Relaxed structures: GaAs0.4375Sb0.5625/AlAs on In0.125Al0.875As(001)

Each layer is strained to the substrate's lattice, and an alloy is one quasirandom cell.

Bulk GaAs0.4375Sb0.5625, strained in its (001) plane (7 As, 16 Ga and 9 Sb atoms), relaxed in r2SCAN+rVV10:
32
Lattice="8.0865 0 0 0 8.0865 0 0 0 12.1405" pbc="T T T"
Ga 0.022 4.046 0.573
Ga 0.092 0.007 0.659
Ga 4.033 3.928 0.676
Ga 3.939 0.105 0.76
As 1.982 0.049 2.214
Sb 6.091 0.036 2.236
Sb 1.992 4.017 2.225
Sb 6.104 4.003 2.229
Ga 2.019 6.172 3.649
Ga 1.927 1.939 3.768
Ga 6.058 6.062 3.795
Ga 6.183 2.019 3.911
As 0.067 2.001 5.34
Sb 4.002 2.007 5.342
Sb 0.051 6.076 5.325
Sb 3.983 6.082 5.336
Ga 0.09 0.097 6.849
Ga 0.106 3.938 6.828
Ga 3.926 4.043 6.941
Ga 3.941 0 6.965
As 1.978 0.028 8.398
Sb 6.095 0.032 8.394
As 1.979 4.01 8.398
Sb 6.094 4.009 8.395
Ga 1.929 6.063 9.765
Ga 2.009 2.019 9.862
Ga 6.183 6.077 9.946
Ga 6.06 2.005 10.046
As 0.042 2.007 11.355
As 3.988 1.996 11.354
As 0.065 6.086 11.353
Sb 4.007 6.078 11.359

A superlattice of the two layers (24 Al, 33 As, 24 Ga and 15 Sb atoms), relaxed in r2SCAN:
96
Lattice="8.0865 0 0 0 8.0865 0 0 0 35.0755" pbc="T T T"
Ga 8.076 4.047 0.642
Ga 0.061 0 0.737
Ga 4.055 4.014 0.677
Ga 3.974 0.027 0.767
As 2.003 0.034 2.219
Sb 2.007 4.032 2.228
Sb 6.077 0.019 2.305
Sb 6.082 4.018 2.287
Ga 2.019 6.173 3.671
Ga 1.962 1.94 3.76
Ga 6.171 2.022 3.942
Ga 6.058 6.058 3.862
As 0.085 2.002 5.331
Sb 4.002 2.007 5.374
Sb 0.063 6.076 5.357
Sb 3.971 6.081 5.37
Ga 0.111 3.93 6.836
Ga 0.095 0.106 6.86
Ga 3.937 0.001 6.988
Ga 3.921 4.043 6.965
As 1.976 0.032 8.411
Sb 6.098 0.036 8.403
As 1.975 4.008 8.411
Sb 6.097 4.011 8.403
Ga 1.936 6.065 9.768
Ga 2.01 2.019 9.866
Ga 6.187 6.08 9.954
Ga 6.063 2.009 10.053
As 0.075 6.087 11.35
As 0.05 2.009 11.353
As 3.983 1.996 11.351
Sb 4.005 6.077 11.366
Ga 0.039 4.048 12.704
Ga 0.1 0.008 12.789
Ga 4.019 3.92 12.816
Ga 3.926 0.11 12.899
Sb 6.093 0.042 14.337
Sb 6.109 3.997 14.328
As 1.975 0.058 14.368
Sb 1.988 4.016 14.382
Ga 2.019 6.178 15.8
Ga 1.91 1.942 15.94
Ga 6.056 6.062 15.865
Ga 6.197 2.019 16.004
Sb 4.036 2.003 17.44
Sb 0.013 6.08 17.429
Sb 4.02 6.085 17.439
As 0.026 1.999 17.505
Al 8.084 0.074 19.003
Al 0.021 3.96 18.966
Al 4.049 0.005 19.09
Al 4.02 4.039 19.051
As 2 0.011 20.437
As 6.089 0.013 20.442
As 1.997 4.028 20.433
As 6.085 4.03 20.392
Al 2.017 2.02 21.844
Al 6.067 2.033 21.832
Al 2.001 6.063 21.817
Al 6.086 6.054 21.805
As 4.045 2.023 23.224
As 8.082 2.024 23.234
As 4.046 6.06 23.189
As 8.084 6.061 23.229
Al 4.043 4.049 24.609
Al 8.085 4.043 24.626
Al 4.045 8.078 24.605
Al 8.083 8.085 24.622
As 2.025 4.044 26.01
As 6.06 4.044 26.011
As 2.024 8.083 26.01
As 6.06 8.083 26.012
Al 2.022 2.023 27.406
Al 6.062 2.021 27.405
Al 2.022 6.061 27.408
Al 6.062 6.063 27.407
As 4.043 2.025 28.802
As 8.084 2.025 28.804
As 4.043 6.06 28.802
As 8.084 6.06 28.8
Al 4.04 -0.001 30.187
Al 4.049 4.043 30.206
Al 8.079 4.046 30.209
Al 0.001 8.081 30.192
As 2.023 4.047 31.594
As 6.061 4.047 31.623
As 2.024 8.081 31.583
As 6.061 8.081 31.577
Al 2.018 2.018 32.972
Al 6.064 1.997 32.988
Al 2.034 6.068 32.991
Al 6.053 6.089 33.007
As 0.006 1.999 34.366
As 4.034 1.997 34.365
As 0.008 6.091 34.367
As 4.036 6.086 34.416
